Relaxed structures: I41md TaAs(001) on R-3m CdCN2(01-12)

3 cells of TaAs(001) on 2 of CdCN2(01-12), with [010] along [2-1-10]; the film is strained by +2.8% and +2.3% in the plane and −1.8% along its normal. The learned potential PET-MAD placed the film on the substrate, for up to three pairs of terminations. DFT then relaxed up to 6 Å on each side of the interface, with the rest of the substrate held and the rest of the film rigid, and the same atoms of each slab alone.

The interface (12 As, 14 C, 14 Cd, 28 N and 12 Ta atoms), relaxed in r2SCAN+rVV10:
80
Lattice="3.5329 0 0 0 10.5452 0 0 0 43.2" pbc="T T F"
N 1.77 1.879 6.982
N 1.77 7.151 6.982
C 1.769 0.704 7.295
C 1.769 5.977 7.295
Cd 0.003 3.27 7.381
Cd 0.003 8.543 7.381
N 1.769 4.783 7.632
N 1.769 10.055 7.632
N 3.532 3.132 9.733
N 3.532 8.405 9.733
C 0 1.978 10.141
Cd 1.765 4.621 10.07
C 0 7.251 10.141
Cd 1.765 9.894 10.07
N 0.001 0.822 10.549
N 0.001 6.094 10.549
N 1.766 4.309 12.431
N 1.766 9.581 12.431
Cd 0 0.538 12.907
C 1.766 3.175 12.907
Cd 0 5.811 12.907
C 1.766 8.447 12.907
N 1.766 2.04 13.383
N 1.766 7.313 13.383
N 0 0.22 15.253
N 0 5.492 15.253
Cd 1.766 1.722 15.728
C 0 4.358 15.728
Cd 1.766 6.994 15.728
C 0 9.631 15.728
N 0 3.224 16.204
N 0 8.496 16.204
N 1.766 1.403 18.074
N 1.766 6.676 18.074
C 1.766 0.269 18.55
Cd 0 2.905 18.55
C 1.766 5.542 18.55
Cd 0 8.178 18.55
N 1.766 4.407 19.026
N 1.766 9.68 19.026
N 3.532 7.868 20.839
N 0 2.533 20.887
C 3.532 6.744 21.334
Cd 1.765 9.371 21.299
C 3.532 1.437 21.433
Cd 1.766 4.027 21.425
N 0 5.625 21.835
N 3.531 0.327 21.972
N 1.765 8.841 23.506
N 1.768 3.864 23.716
Cd 0 5.278 24.146
C 1.764 7.838 24.169
Cd 3.529 10.457 24.231
C 1.765 3.13 24.788
N 1.763 6.817 24.893
N 1.761 1.943 25.296
Ta 1.76 0.286 26.592
Ta 1.76 3.394 26.948
Ta 1.76 7.019 27.024
As 3.526 8.923 27.456
As 3.526 5.202 27.6
As 3.526 1.724 27.793
Ta 1.76 8.808 29.509
Ta 1.76 5.303 29.582
Ta 1.76 1.759 29.653
As 3.526 3.55 30.532
As 3.526 7.067 30.494
As 3.526 10.524 30.516
Ta 3.527 1.775 32.45
Ta 3.527 5.29 32.45
Ta 3.527 8.805 32.45
As 1.76 0.016 33.393
As 1.76 3.531 33.393
As 1.76 7.046 33.393
Ta 3.529 0.008 35.377
Ta 3.529 3.523 35.377
Ta 3.529 7.038 35.377
As 1.76 1.766 36.304
As 1.76 5.281 36.304
As 1.76 8.796 36.304

The strained slab of I41md TaAs(001) alone (12 As and 12 Ta atoms), relaxed in r2SCAN+rVV10:
24
Lattice="3.5329 0 0 0 10.5452 0 0 0 22.4" pbc="T T F"
As 1.762 1.767 6.443
As 1.762 5.282 6.443
As 1.763 8.797 6.443
Ta 3.53 0.009 7.465
Ta 3.528 3.524 7.465
Ta 3.53 7.039 7.465
Ta 1.761 1.771 9.222
Ta 1.761 5.286 9.222
Ta 1.76 8.802 9.222
As 3.527 0.013 10.142
As 3.528 3.528 10.142
As 3.527 7.043 10.142
Ta 3.528 1.771 12.031
Ta 3.528 5.287 12.031
Ta 3.528 8.802 12.031
As 1.762 0.013 12.973
As 1.762 3.528 12.973
As 1.762 7.043 12.973
Ta 3.531 0.005 14.957
Ta 3.531 3.52 14.957
Ta 3.531 7.035 14.957
As 1.762 1.763 15.885
As 1.762 5.278 15.885
As 1.762 8.793 15.885
